Relaxed structures from a DFT study of an adlayer of CHC on Si-terminated NiSi2(111)

They can include metastable forms and reference structures, such as a clean host or a free molecule. Learned potentials proposed many of the starting structures, and made any amorphous part.

A slab (C18H9Ni36Si72), relaxed in rev-vdW-DF2 with the first 54 atoms held:
135
Lattice="11.5344 0 0 -5.7672 9.9891 0 0 0 30" pbc="T T F"
Si 0 2.22 6
Si 3.845 2.22 6
Si 7.69 2.22 6
Si -1.922 5.55 6
Si 1.922 5.55 6
Si 5.767 5.55 6
Si -3.845 8.879 6
Si 0 8.879 6
Si 3.845 8.879 6
Ni 1.922 1.11 6.785
Ni 5.767 1.11 6.785
Ni 9.612 1.11 6.785
Ni 0 4.44 6.785
Ni 3.845 4.44 6.785
Ni 7.69 4.44 6.785
Ni -1.922 7.769 6.785
Ni 1.922 7.769 6.785
Ni 5.767 7.769 6.785
Si 0 0 7.57
Si 3.845 0 7.57
Si 7.69 0 7.57
Si -1.922 3.33 7.57
Si 1.922 3.33 7.57
Si 5.767 3.33 7.57
Si -3.845 6.659 7.57
Si 0 6.659 7.57
Si 3.845 6.659 7.57
Si 1.922 1.11 9.139
Si 5.767 1.11 9.139
Si 9.612 1.11 9.139
Si 0 4.44 9.139
Si 3.845 4.44 9.139
Si 7.69 4.44 9.139
Si -1.922 7.769 9.139
Si 1.922 7.769 9.139
Si 5.767 7.769 9.139
Ni 0 0 9.924
Ni 3.845 0 9.924
Ni 7.69 0 9.924
Ni -1.922 3.33 9.924
Ni 1.922 3.33 9.924
Ni 5.767 3.33 9.924
Ni -3.845 6.659 9.924
Ni 0 6.659 9.924
Ni 3.845 6.659 9.924
Si 0 2.22 10.709
Si 3.845 2.22 10.709
Si 7.69 2.22 10.709
Si -1.922 5.55 10.709
Si 1.922 5.55 10.709
Si 5.767 5.55 10.709
Si -3.845 8.879 10.709
Si 0 8.879 10.709
Si 3.845 8.879 10.709
Si 0.021 0.003 12.275
Si 7.686 0.034 12.27
Si -1.893 3.334 12.295
Si 1.953 3.3 12.274
Si 5.75 3.332 12.285
Si -3.825 6.644 12.281
Si 0.044 6.674 12.267
Si 3.873 6.699 12.264
Si -1.925 9.952 12.284
Ni 7.682 2.274 13.044
Ni 1.979 5.546 12.985
Ni -3.863 8.843 13.034
Ni 3.832 8.927 13.032
Ni 0.048 2.21 13.092
Ni 3.841 2.153 13.093
Ni -1.869 5.559 13.05
Ni 5.763 5.565 13.074
Ni 0.044 8.871 13.079
Si 9.584 1.137 13.848
Si 5.802 1.093 13.916
Si 3.876 4.409 13.903
Si 0.063 4.511 13.854
Si 7.705 4.51 13.906
Si -1.903 7.791 13.887
Si 1.977 7.777 13.901
Si 5.691 7.786 13.961
Si 1.942 1.109 14.226
Si -0.049 2.365 15.346
Si 2.025 5.558 15.295
Si 3.908 2.217 15.442
Si 7.646 2.348 15.384
Si -1.86 5.627 15.427
Si -3.917 8.836 15.386
Si 3.81 8.979 15.446
Si 5.722 5.581 15.45
Si 0.101 8.871 15.491
Ni 9.531 1.244 16.129
Ni 5.796 1.044 16.203
Ni 3.798 4.352 16.2
Ni 0.121 4.553 16.179
Ni 7.721 4.565 16.189
Ni 2.038 7.652 16.16
Ni -1.917 7.805 16.155
Ni 5.666 7.78 16.28
Ni 1.885 2.257 16.558
C -0.109 1.23 16.922
Si 0.058 6.748 16.953
Si -1.592 3.429 17.178
C -3.007 9.124 17.265
Si 7.763 0.678 17.385
Si 3.648 0.779 17.595
Si 1.065 0.011 17.719
C 10.486 1.802 17.845
Si 6.152 3.622 17.797
Si 1.77 4.285 17.751
Si 7.13 6.645 17.824
C -2.928 7.811 17.927
C 8.823 4.622 18.01
Si 3.829 6.797 18.011
C 2.538 8.06 17.969
C 6.4 1.803 18.055
C 3.447 5.044 18.085
H -2.092 5.528 18.112
C 4.392 3.977 18.186
C 7.445 4.854 18.24
C 5.561 8.792 18.227
C 5.365 0.833 18.266
H 4.601 9.307 18.339
C 5.534 7.39 18.357
C 2.145 1.431 18.474
H 3.956 3.04 18.566
C 2.345 9.257 18.552
H -0.067 9.823 18.603
C 1.59 2.687 18.708
H 10.276 1.366 18.83
C -0.04 6.78 18.795
H -2.258 7.718 18.79
H 0.552 2.66 19.079
H 2.657 9.481 19.586
C -0.103 6.766 20.015
H -0.14 6.747 21.086

A slab (C18H9Ni36Si72), relaxed in rev-vdW-DF2 with the first 54 atoms held:
135
Lattice="11.5344 0 0 -5.7672 9.9891 0 0 0 30" pbc="T T F"
Si 0 2.22 6
Si 3.845 2.22 6
Si 7.69 2.22 6
Si -1.922 5.55 6
Si 1.922 5.55 6
Si 5.767 5.55 6
Si -3.845 8.879 6
Si 0 8.879 6
Si 3.845 8.879 6
Ni 1.922 1.11 6.785
Ni 5.767 1.11 6.785
Ni 9.612 1.11 6.785
Ni 0 4.44 6.785
Ni 3.845 4.44 6.785
Ni 7.69 4.44 6.785
Ni -1.922 7.769 6.785
Ni 1.922 7.769 6.785
Ni 5.767 7.769 6.785
Si 0 0 7.57
Si 3.845 0 7.57
Si 7.69 0 7.57
Si -1.922 3.33 7.57
Si 1.922 3.33 7.57
Si 5.767 3.33 7.57
Si -3.845 6.659 7.57
Si 0 6.659 7.57
Si 3.845 6.659 7.57
Si 1.922 1.11 9.139
Si 5.767 1.11 9.139
Si 9.612 1.11 9.139
Si 0 4.44 9.139
Si 3.845 4.44 9.139
Si 7.69 4.44 9.139
Si -1.922 7.769 9.139
Si 1.922 7.769 9.139
Si 5.767 7.769 9.139
Ni 0 0 9.924
Ni 3.845 0 9.924
Ni 7.69 0 9.924
Ni -1.922 3.33 9.924
Ni 1.922 3.33 9.924
Ni 5.767 3.33 9.924
Ni -3.845 6.659 9.924
Ni 0 6.659 9.924
Ni 3.845 6.659 9.924
Si 0 2.22 10.709
Si 3.845 2.22 10.709
Si 7.69 2.22 10.709
Si -1.922 5.55 10.709
Si 1.922 5.55 10.709
Si 5.767 5.55 10.709
Si -3.845 8.879 10.709
Si 0 8.879 10.709
Si 3.845 8.879 10.709
Si 5.766 3.369 12.242
Si 7.694 0.034 12.268
Si 1.932 3.309 12.264
Si 9.616 3.317 12.284
Si -3.822 6.674 12.292
Si 0.034 6.657 12.276
Si 3.867 6.696 12.265
Si -1.904 9.945 12.315
Si -5.73 9.977 12.305
Ni 3.885 2.231 13.002
Ni 7.639 2.275 13.047
Ni -1.893 5.536 13.024
Ni 1.971 5.527 12.992
Ni 3.849 8.937 13.029
Ni 0.003 2.213 13.089
Ni 5.777 5.588 13.08
Ni 0.074 8.861 13.08
Ni -3.853 8.828 13.194
Si 1.969 1.133 13.814
Si 9.56 1.166 13.847
Si 0.036 4.458 13.834
Si 5.76 1.09 13.921
Si 3.889 4.407 13.893
Si 7.693 4.498 13.913
Si -1.841 7.745 13.904
Si 1.99 7.736 13.901
Si 5.674 7.787 14.015
Si 1.993 5.434 15.302
Si 3.92 2.231 15.356
Si 7.52 2.325 15.386
Si -1.878 5.527 15.379
Si 5.717 5.54 15.435
Si 3.69 9.018 15.395
Si 0.086 2.219 15.458
Si 0.211 8.78 15.525
Si -3.99 8.722 15.608
Ni 2.204 0.946 16.005
Ni 9.339 1.201 16.1
Ni 0.065 4.434 16.122
Ni 5.679 0.941 16.225
Ni 3.825 4.337 16.194
Ni 7.691 4.496 16.208
Ni 2.142 7.501 16.186
Ni -1.717 7.654 16.174
Ni 5.292 7.692 16.27
C -0.46 1.182 16.978
Si 0.171 6.585 16.969
Si -1.663 3.523 17.202
C -3.412 7.765 17.211
Si 7.651 0.547 17.374
Si 1.815 3.941 17.461
Si -5.047 9.889 17.539
Si 6.884 6.442 17.647
Si 3.659 0.278 17.658
Si 6.101 3.492 17.84
C 10.187 1.846 17.854
C -2.4 8.44 17.95
C 2.421 7.929 18.047
C 6.33 1.685 18.083
C 8.745 4.687 18.054
C 3.321 4.832 18.128
H -2.266 5.654 18.127
Si 3.642 6.608 18.089
C 2.056 1.064 18.207
C 4.328 3.816 18.177
C 5.362 8.64 18.226
C 5.324 0.696 18.308
C 7.35 4.76 18.279
C 5.367 7.238 18.309
C 1.627 2.354 18.444
H 3.913 2.818 18.393
H 4.417 9.145 18.459
C 2.199 9.143 18.575
H -0.037 9.709 18.646
H 9.934 1.452 18.848
C 0.054 6.513 18.808
H -2.042 7.999 18.891
H 0.683 2.445 19.008
H 2.42 9.383 19.629
C -0.081 6.38 20.015
H -0.18 6.262 21.076

A slab (C20H10Ni36Si72), relaxed in rev-vdW-DF2 with the first 54 atoms held:
138
Lattice="11.5344 0 0 -5.7672 9.9891 0 0 0 30" pbc="T T F"
Si 0 2.22 6
Si 3.845 2.22 6
Si 7.69 2.22 6
Si -1.922 5.55 6
Si 1.922 5.55 6
Si 5.767 5.55 6
Si -3.845 8.879 6
Si 0 8.879 6
Si 3.845 8.879 6
Ni 1.922 1.11 6.785
Ni 5.767 1.11 6.785
Ni 9.612 1.11 6.785
Ni 0 4.44 6.785
Ni 3.845 4.44 6.785
Ni 7.69 4.44 6.785
Ni -1.922 7.769 6.785
Ni 1.922 7.769 6.785
Ni 5.767 7.769 6.785
Si 0 0 7.57
Si 3.845 0 7.57
Si 7.69 0 7.57
Si -1.922 3.33 7.57
Si 1.922 3.33 7.57
Si 5.767 3.33 7.57
Si -3.845 6.659 7.57
Si 0 6.659 7.57
Si 3.845 6.659 7.57
Si 1.922 1.11 9.139
Si 5.767 1.11 9.139
Si 9.612 1.11 9.139
Si 0 4.44 9.139
Si 3.845 4.44 9.139
Si 7.69 4.44 9.139
Si -1.922 7.769 9.139
Si 1.922 7.769 9.139
Si 5.767 7.769 9.139
Ni 0 0 9.924
Ni 3.845 0 9.924
Ni 7.69 0 9.924
Ni -1.922 3.33 9.924
Ni 1.922 3.33 9.924
Ni 5.767 3.33 9.924
Ni -3.845 6.659 9.924
Ni 0 6.659 9.924
Ni 3.845 6.659 9.924
Si 0 2.22 10.709
Si 3.845 2.22 10.709
Si 7.69 2.22 10.709
Si -1.922 5.55 10.709
Si 1.922 5.55 10.709
Si 5.767 5.55 10.709
Si -3.845 8.879 10.709
Si 0 8.879 10.709
Si 3.845 8.879 10.709
Si 7.703 0.033 12.282
Si -1.862 3.317 12.284
Si 1.958 3.304 12.277
Si 5.768 3.333 12.296
Si 7.703 6.629 12.26
Si 0.058 6.684 12.268
Si 3.871 6.67 12.273
Si -1.934 9.964 12.275
Si 5.77 9.955 12.267
Ni 1.973 5.541 13.045
Ni -1.857 5.553 12.99
Ni -3.878 8.822 12.998
Ni 0.072 2.159 13.074
Ni 3.841 2.161 13.117
Ni 7.73 2.282 13.052
Ni 5.779 5.556 13.1
Ni 0.034 8.9 13.059
Ni 3.819 8.881 13.063
Si 9.62 1.103 13.847
Si 0.045 4.455 13.784
Si -1.921 7.785 13.814
Si 5.83 1.153 13.895
Si 7.745 4.528 13.903
Si 1.944 7.761 13.927
Si 3.896 4.411 13.963
Si 5.69 7.765 14.004
Si 1.977 1.047 14.163
Si 0.1 2.276 15.345
Si -1.847 5.661 15.338
Si 7.768 2.389 15.392
Si 2.032 5.536 15.388
Si -3.971 8.877 15.359
Si 0.126 9.017 15.407
Si 3.901 2.237 15.478
Si 5.711 5.567 15.492
Si 3.803 8.909 15.507
Ni 0.055 4.419 16.035
Ni 9.631 1.181 16.119
Ni -2.011 7.863 16.05
Ni 5.908 1.157 16.163
Ni 7.754 4.622 16.179
Ni 1.966 7.671 16.194
Ni 3.767 4.37 16.299
Ni 5.676 7.747 16.354
Ni 1.953 2.385 16.749
C 0.767 6.06 16.86
C 0.014 1.245 16.965
Si -1.601 3.351 17.078
Si -0.191 7.545 17.22
C -2.967 9.194 17.186
Si 7.869 0.577 17.344
Si 3.721 0.826 17.595
Si 1.159 0.021 17.766
C -0.966 1.806 17.848
Si 6.414 3.582 17.762
Si 7.246 6.661 17.829
C -2.554 4.66 17.946
C 0.674 5.106 17.916
C -2.87 7.883 17.879
C 2.737 7.989 17.941
C 6.585 1.768 18.036
H -1.915 5.557 17.986
Si 4.056 6.744 18.042
C 5.476 0.872 18.204
C 4.682 3.903 18.161
Si 2.165 4.17 18.226
C 7.627 4.886 18.254
C 3.776 4.987 18.286
C 5.685 8.802 18.309
H 4.72 9.298 18.442
C 5.703 7.406 18.462
C 2.525 9.182 18.531
H -0.003 9.855 18.546
C 2.249 1.336 18.605
H 4.288 2.958 18.571
H -0.083 5.235 18.696
H 10.342 1.382 18.834
H -2.273 7.865 18.795
C 1.748 2.571 18.987
C -0.117 7.762 19.049
H 0.7 2.597 19.329
H 2.842 9.431 19.559
C -0.172 7.778 20.268
H -0.193 7.814 21.339

A slab (C20H10Ni36Si72), relaxed in rev-vdW-DF2 with the first 54 atoms held:
138
Lattice="11.5344 0 0 -5.7672 9.9891 0 0 0 30" pbc="T T F"
Si 0 2.22 6
Si 3.845 2.22 6
Si 7.69 2.22 6
Si -1.922 5.55 6
Si 1.922 5.55 6
Si 5.767 5.55 6
Si -3.845 8.879 6
Si 0 8.879 6
Si 3.845 8.879 6
Ni 1.922 1.11 6.785
Ni 5.767 1.11 6.785
Ni 9.612 1.11 6.785
Ni 0 4.44 6.785
Ni 3.845 4.44 6.785
Ni 7.69 4.44 6.785
Ni -1.922 7.769 6.785
Ni 1.922 7.769 6.785
Ni 5.767 7.769 6.785
Si 0 0 7.57
Si 3.845 0 7.57
Si 7.69 0 7.57
Si -1.922 3.33 7.57
Si 1.922 3.33 7.57
Si 5.767 3.33 7.57
Si -3.845 6.659 7.57
Si 0 6.659 7.57
Si 3.845 6.659 7.57
Si 1.922 1.11 9.139
Si 5.767 1.11 9.139
Si 9.612 1.11 9.139
Si 0 4.44 9.139
Si 3.845 4.44 9.139
Si 7.69 4.44 9.139
Si -1.922 7.769 9.139
Si 1.922 7.769 9.139
Si 5.767 7.769 9.139
Ni 0 0 9.924
Ni 3.845 0 9.924
Ni 7.69 0 9.924
Ni -1.922 3.33 9.924
Ni 1.922 3.33 9.924
Ni 5.767 3.33 9.924
Ni -3.845 6.659 9.924
Ni 0 6.659 9.924
Ni 3.845 6.659 9.924
Si 0 2.22 10.709
Si 3.845 2.22 10.709
Si 7.69 2.22 10.709
Si -1.922 5.55 10.709
Si 1.922 5.55 10.709
Si 5.767 5.55 10.709
Si -3.845 8.879 10.709
Si 0 8.879 10.709
Si 3.845 8.879 10.709
Si 3.845 -0.001 12.27
Si 7.713 0.033 12.28
Si -1.882 3.291 12.286
Si 1.926 3.344 12.282
Si 5.781 3.314 12.293
Si 7.724 6.589 12.264
Si 0.06 6.67 12.27
Si 3.882 6.657 12.282
Si -5.754 9.971 12.268
Ni -1.847 5.509 12.993
Ni -3.848 8.804 12.966
Ni 0.035 8.903 13.012
Ni 3.839 8.872 13.05
Ni 0.052 2.168 13.095
Ni 3.803 2.2 13.067
Ni 7.723 2.248 13.103
Ni 5.819 5.519 13.104
Ni 1.976 5.583 13.109
Si -1.895 7.75 13.737
Si 0.058 4.46 13.84
Si 9.605 1.095 13.899
Si 5.787 1.183 13.912
Si 5.73 7.726 13.926
Si 3.909 4.447 13.956
Si 7.774 4.457 13.977
Si 1.937 7.81 13.962
Si 1.955 1.071 14.106
Si -1.835 5.612 15.349
Si -3.966 8.869 15.265
Si 0.065 9.062 15.34
Si 0.065 2.288 15.369
Si 3.851 2.331 15.397
Si 3.87 8.893 15.422
Si 5.804 5.533 15.491
Si 2.067 5.62 15.477
Si 7.717 2.3 15.578
Ni -1.948 7.818 15.945
Ni 0.107 4.434 16.119
Ni 9.654 1.086 16.177
Ni 5.716 1.246 16.204
Ni 5.72 7.76 16.23
Ni 3.841 4.443 16.331
Ni 7.804 4.569 16.286
Ni 1.951 7.862 16.265
Ni 1.946 2.404 16.716
C 0.791 6.122 16.947
C 0.05 1.234 16.989
C -3.007 9.169 16.953
Si -1.603 3.309 17.122
Si -0.172 7.646 17.211
Si 3.786 0.745 17.306
Si 2.391 9.772 17.444
Si 1.229 0.006 17.728
C 6.867 1.061 17.73
Si 7.358 6.648 17.713
C -2.83 7.91 17.738
Si 4.227 6.495 17.825
C -0.941 1.764 17.878
C -2.44 4.688 18.012
C 0.797 5.19 18.02
H -1.774 5.565 17.971
C 2.899 7.728 18.014
Si 6.626 3.581 18.11
C 4.818 3.715 18.201
Si 2.257 4.149 18.233
C 5.773 8.74 18.227
C 5.789 7.347 18.298
C 3.948 4.804 18.392
C 7.756 4.984 18.36
H 4.816 9.242 18.397
C 2.415 1.298 18.465
H 4.422 2.733 18.502
C 7.167 1.961 18.709
H -2.296 8.011 18.688
H 0.067 5.309 18.831
H 10.391 1.338 18.867
C 1.887 2.508 18.919
C -0.133 8.248 18.935
C 2.924 8.766 18.88
H 0.876 2.465 19.352
H 7.897 1.757 19.506
H 3.412 8.797 19.861
C -0.208 8.667 20.078
H -0.243 9.047 21.079

A slab (C22H11Ni36Si72), relaxed in rev-vdW-DF2 with the first 54 atoms held:
141
Lattice="11.5344 0 0 -5.7672 9.9891 0 0 0 30" pbc="T T F"
Si 0 2.22 6
Si 3.845 2.22 6
Si 7.69 2.22 6
Si -1.922 5.55 6
Si 1.922 5.55 6
Si 5.767 5.55 6
Si -3.845 8.879 6
Si 0 8.879 6
Si 3.845 8.879 6
Ni 1.922 1.11 6.785
Ni 5.767 1.11 6.785
Ni 9.612 1.11 6.785
Ni 0 4.44 6.785
Ni 3.845 4.44 6.785
Ni 7.69 4.44 6.785
Ni -1.922 7.769 6.785
Ni 1.922 7.769 6.785
Ni 5.767 7.769 6.785
Si 0 0 7.57
Si 3.845 0 7.57
Si 7.69 0 7.57
Si -1.922 3.33 7.57
Si 1.922 3.33 7.57
Si 5.767 3.33 7.57
Si -3.845 6.659 7.57
Si 0 6.659 7.57
Si 3.845 6.659 7.57
Si 1.922 1.11 9.139
Si 5.767 1.11 9.139
Si 9.612 1.11 9.139
Si 0 4.44 9.139
Si 3.845 4.44 9.139
Si 7.69 4.44 9.139
Si -1.922 7.769 9.139
Si 1.922 7.769 9.139
Si 5.767 7.769 9.139
Ni 0 0 9.924
Ni 3.845 0 9.924
Ni 7.69 0 9.924
Ni -1.922 3.33 9.924
Ni 1.922 3.33 9.924
Ni 5.767 3.33 9.924
Ni -3.845 6.659 9.924
Ni 0 6.659 9.924
Ni 3.845 6.659 9.924
Si 0 2.22 10.709
Si 3.845 2.22 10.709
Si 7.69 2.22 10.709
Si -1.922 5.55 10.709
Si 1.922 5.55 10.709
Si 5.767 5.55 10.709
Si -3.845 8.879 10.709
Si 0 8.879 10.709
Si 3.845 8.879 10.709
Si -1.865 3.31 12.306
Si 1.955 3.312 12.28
Si 5.811 3.332 12.287
Si -3.812 6.636 12.28
Si 0.034 6.648 12.274
Si 3.853 6.659 12.29
Si -5.742 9.985 12.315
Si -1.884 9.968 12.277
Si 1.939 9.987 12.294
Ni 3.909 2.208 12.996
Ni 7.727 2.223 13.03
Ni -1.878 5.538 13.04
Ni 1.946 5.527 13.039
Ni 5.784 5.569 13.035
Ni -3.805 8.834 13.025
Ni 0.024 8.857 13.028
Ni 3.841 8.86 13.046
Ni 0.062 2.22 13.114
Si 2.007 1.08 13.81
Si 5.802 1.09 13.842
Si 7.719 4.429 13.795
Si 9.618 1.101 13.864
Si 0.033 4.434 13.916
Si 3.863 4.416 13.853
Si 1.925 7.738 13.901
Si -1.87 7.767 13.911
Si 5.764 7.802 13.872
Si 3.901 2.265 15.409
Si -1.935 5.583 15.417
Si 1.95 5.571 15.434
Si 5.715 5.567 15.395
Si -3.798 8.787 15.418
Si 7.681 2.239 15.527
Si 0.071 8.885 15.485
Si 3.798 8.899 15.463
Si 0.022 2.29 15.558
Ni 2.106 0.95 16.021
Ni 7.65 4.522 16.03
Ni 5.797 1.129 16.074
Ni 9.644 1.132 16.137
Ni 3.852 4.472 16.158
Ni -0.043 4.564 16.178
Ni 1.954 7.714 16.191
Ni -1.862 7.752 16.223
Ni 5.755 7.816 16.166
Si 9.554 3.397 16.883
Si 7.547 6.646 16.906
Si -1.784 9.981 16.904
Si 3.891 6.677 16.995
C 1.261 2.345 17.08
C 0.806 6.124 17.204
Si 5.537 9.891 17.263
Si 5.727 3.937 17.418
C 6.291 2.183 17.641
Si 2.36 3.731 17.686
C 1.578 8.948 17.672
C 1.044 1.163 17.804
Si 8.331 0.511 17.954
C 1.05 5.019 18.011
C -2.547 6.912 17.974
Si -0.417 7.281 17.994
C 7.192 1.821 18.592
C 0.626 8.657 18.59
C -1.757 3.352 18.698
C -1.996 9.971 18.72
H 1.546 1.019 18.769
C 3.629 6.638 18.798
H 0.476 4.897 18.942
C 6.163 4.871 18.948
C -1.77 6.567 18.998
C 3.929 9.906 19.038
C 5.022 9.269 19.107
C 3.04 3.264 19.327
H 7.38 2.451 19.471
H 0.426 9.279 19.467
H 5.645 8.619 19.71
C -1.456 3.229 19.875
H -2.038 6.019 19.902
C -2.225 9.861 19.913
C 6.606 5.328 19.99
C 3.291 6.566 19.966
C 3.574 3.073 20.404
H -1.199 3.106 20.908
H 6.969 5.761 20.901
H 3.015 6.48 20.998
H -2.41 9.792 20.965
H 4.08 2.893 21.331

A slab (C22H11Ni36Si72), relaxed in rev-vdW-DF2 with the first 54 atoms held:
141
Lattice="11.5344 0 0 -5.7672 9.9891 0 0 0 30" pbc="T T F"
Si 0 2.22 6
Si 3.845 2.22 6
Si 7.69 2.22 6
Si -1.922 5.55 6
Si 1.922 5.55 6
Si 5.767 5.55 6
Si -3.845 8.879 6
Si 0 8.879 6
Si 3.845 8.879 6
Ni 1.922 1.11 6.785
Ni 5.767 1.11 6.785
Ni 9.612 1.11 6.785
Ni 0 4.44 6.785
Ni 3.845 4.44 6.785
Ni 7.69 4.44 6.785
Ni -1.922 7.769 6.785
Ni 1.922 7.769 6.785
Ni 5.767 7.769 6.785
Si 0 0 7.57
Si 3.845 0 7.57
Si 7.69 0 7.57
Si -1.922 3.33 7.57
Si 1.922 3.33 7.57
Si 5.767 3.33 7.57
Si -3.845 6.659 7.57
Si 0 6.659 7.57
Si 3.845 6.659 7.57
Si 1.922 1.11 9.139
Si 5.767 1.11 9.139
Si 9.612 1.11 9.139
Si 0 4.44 9.139
Si 3.845 4.44 9.139
Si 7.69 4.44 9.139
Si -1.922 7.769 9.139
Si 1.922 7.769 9.139
Si 5.767 7.769 9.139
Ni 0 0 9.924
Ni 3.845 0 9.924
Ni 7.69 0 9.924
Ni -1.922 3.33 9.924
Ni 1.922 3.33 9.924
Ni 5.767 3.33 9.924
Ni -3.845 6.659 9.924
Ni 0 6.659 9.924
Ni 3.845 6.659 9.924
Si 0 2.22 10.709
Si 3.845 2.22 10.709
Si 7.69 2.22 10.709
Si -1.922 5.55 10.709
Si 1.922 5.55 10.709
Si 5.767 5.55 10.709
Si -3.845 8.879 10.709
Si 0 8.879 10.709
Si 3.845 8.879 10.709
Si 7.703 0.004 12.28
Si -1.861 3.307 12.299
Si 1.976 3.328 12.305
Si 5.796 3.322 12.279
Si 0.039 6.647 12.274
Si 7.701 6.624 12.267
Si 3.849 6.651 12.286
Si -5.757 9.983 12.309
Si -1.898 9.965 12.277
Ni 3.92 2.176 13.045
Ni 7.716 2.235 13.015
Ni -1.892 5.54 13.014
Ni 5.776 5.546 13.031
Ni -3.835 8.828 13.014
Ni 0.022 8.867 13.022
Ni 0.085 2.217 13.104
Ni 1.944 5.559 13.11
Ni 3.825 8.857 13.053
Si 2.006 1.064 13.824
Si 9.631 1.118 13.829
Si 7.72 4.434 13.789
Si -1.897 7.758 13.845
Si 5.833 1.09 13.908
Si 0.015 4.432 13.891
Si 3.868 4.391 13.874
Si 5.746 7.775 13.863
Si 1.927 7.758 13.955
Si 5.71 5.532 15.382
Si -1.931 5.58 15.391
Si -3.846 8.753 15.37
Si 0.047 8.844 15.37
Si 3.991 2.186 15.498
Si 7.723 2.256 15.453
Si 1.97 5.561 15.505
Si 3.787 8.897 15.482
Si 0.14 2.237 15.591
Ni 2.094 0.892 16.041
Ni 7.663 4.522 16.027
Ni 9.7 1.166 16.085
Ni -0.066 4.476 16.138
Ni -1.87 7.796 16.144
Ni 5.97 0.964 16.194
Ni 3.853 4.424 16.187
Ni 5.748 7.757 16.157
Ni 1.934 7.78 16.284
Si 3.997 0.003 16.904
Si 9.569 3.373 16.878
Si 7.535 6.619 16.946
Si 5.722 9.928 16.906
Si 3.899 6.676 17.014
C 0.774 5.961 17.11
C 1.348 2.256 17.229
C 1.304 9.57 17.303
Si 5.74 3.954 17.419
C 6.343 2.226 17.667
Si -0.366 7.268 17.733
Si 2.402 3.693 17.785
C 1.074 1.067 17.907
C -2.514 6.979 17.922
Si 8.448 0.682 17.954
C 1.036 4.937 18.016
C 0.957 8.508 18.105
C 7.276 1.953 18.613
C 3.997 0.023 18.727
C -1.74 3.421 18.695
C 3.585 6.621 18.808
H 1.527 0.83 18.877
H 0.45 4.884 18.945
C 6.181 4.934 18.919
C -1.656 6.716 18.911
H 1.56 8.298 19.003
C 3.735 9.93 19.267
C 3.09 3.3 19.443
H 7.453 2.615 19.466
C -1.437 3.364 19.876
C 6.616 5.484 19.919
H -1.853 6.202 19.854
C -1.732 9.919 19.941
C 3.254 6.54 19.979
C 4.559 9.515 20.065
C 3.61 3.116 20.527
H 5.28 9.112 20.748
H 6.975 5.998 20.788
H -1.18 3.284 20.913
H 2.984 6.447 21.011
H -1.69 9.861 21.01
H 4.101 2.952 21.465
